Relaxed structures from a DFT study of the reaction Ru(dmpd)2* → Ru(CH3C(CH)CHC(CH2)CH3)(dmpd)* + H* on Ru(0001) precovered with 10.1 H per nm²

They can include metastable forms and reference structures, such as a clean host or a free molecule. Learned potentials proposed many of the starting structures, and made any amorphous part.

A slab (H16Ru100), relaxed in rev-vdW-DF2 with the first 50 atoms held:
116
Lattice="13.5531 0 0 -6.7765 11.7373 0 0 0 27.5" pbc="T T F"
Ru 0 1.565 6
Ru 2.711 1.565 6
Ru 5.421 1.565 6
Ru 8.132 1.565 6
Ru 10.842 1.565 6
Ru -1.355 3.912 6
Ru 1.355 3.912 6
Ru 4.066 3.912 6
Ru 6.777 3.912 6
Ru 9.487 3.912 6
Ru -2.711 6.26 6
Ru 0 6.26 6
Ru 2.711 6.26 6
Ru 5.421 6.26 6
Ru 8.132 6.26 6
Ru -4.066 8.607 6
Ru -1.355 8.607 6
Ru 1.355 8.607 6
Ru 4.066 8.607 6
Ru 6.776 8.607 6
Ru -5.421 10.955 6
Ru -2.711 10.955 6
Ru 0 10.955 6
Ru 2.711 10.955 6
Ru 5.421 10.955 6
Ru 1.355 0.782 8.138
Ru 4.066 0.782 8.138
Ru 6.777 0.782 8.138
Ru 9.487 0.782 8.138
Ru 12.198 0.782 8.138
Ru 0 3.13 8.138
Ru 2.711 3.13 8.138
Ru 5.421 3.13 8.138
Ru 8.132 3.13 8.138
Ru 10.843 3.13 8.138
Ru -1.355 5.477 8.138
Ru 1.355 5.477 8.138
Ru 4.066 5.477 8.138
Ru 6.777 5.477 8.138
Ru 9.487 5.477 8.138
Ru -2.711 7.825 8.138
Ru 0 7.825 8.138
Ru 2.711 7.825 8.138
Ru 5.421 7.825 8.138
Ru 8.132 7.825 8.138
Ru -4.066 10.172 8.138
Ru -1.355 10.172 8.138
Ru 1.355 10.172 8.138
Ru 4.066 10.172 8.138
Ru 6.777 10.172 8.138
Ru 0.007 1.561 10.247
Ru 2.705 1.568 10.26
Ru 5.42 1.567 10.271
Ru 8.132 1.564 10.263
Ru 10.846 1.565 10.27
Ru -1.347 3.91 10.256
Ru 1.358 3.906 10.267
Ru 4.063 3.915 10.259
Ru 6.777 3.911 10.263
Ru 9.489 3.911 10.261
Ru -2.708 6.26 10.262
Ru 0.003 6.256 10.273
Ru 2.714 6.257 10.26
Ru 5.421 6.261 10.261
Ru 8.134 6.259 10.271
Ru -4.067 8.606 10.269
Ru -1.351 8.605 10.266
Ru 1.358 8.605 10.268
Ru 4.067 8.607 10.256
Ru 6.774 8.607 10.274
Ru -5.422 10.956 10.26
Ru -2.709 10.955 10.263
Ru 0.002 10.956 10.264
Ru 2.71 10.956 10.262
Ru 5.422 10.958 10.261
Ru 1.359 0.792 12.32
Ru 4.034 0.799 12.343
Ru 12.227 0.802 12.342
Ru -0.003 3.105 12.339
Ru 2.729 3.125 12.324
Ru 5.39 3.149 12.342
Ru 10.862 3.148 12.342
Ru 4.071 5.464 12.324
Ru 6.754 0.798 12.395
Ru 9.513 0.792 12.393
Ru 8.133 3.154 12.393
Ru -1.374 5.442 12.367
Ru 1.391 5.456 12.365
Ru 6.744 5.476 12.364
Ru 9.507 5.466 12.366
Ru -2.712 7.801 12.39
Ru 0.008 7.825 12.395
Ru 2.729 7.796 12.365
Ru 5.405 7.792 12.365
Ru 8.132 7.825 12.392
Ru -4.08 10.202 12.361
Ru -1.374 10.184 12.393
Ru 1.354 10.172 12.39
Ru 4.086 10.161 12.386
Ru 6.794 10.203 12.363
H 5.393 0.016 13.425
H 8.134 0.009 13.412
H 10.872 0.008 13.415
H 6.757 2.367 13.416
H 9.506 2.357 13.418
H 0.009 4.635 13.408
H 8.127 4.679 13.426
H -4.05 7.03 13.436
H -1.356 7.024 13.419
H 1.394 7.013 13.426
H 6.73 7.021 13.435
H -5.425 9.443 13.431
H -2.714 9.41 13.414
H -0.004 9.395 13.427
H 2.731 9.382 13.411
H 5.406 9.4 13.413
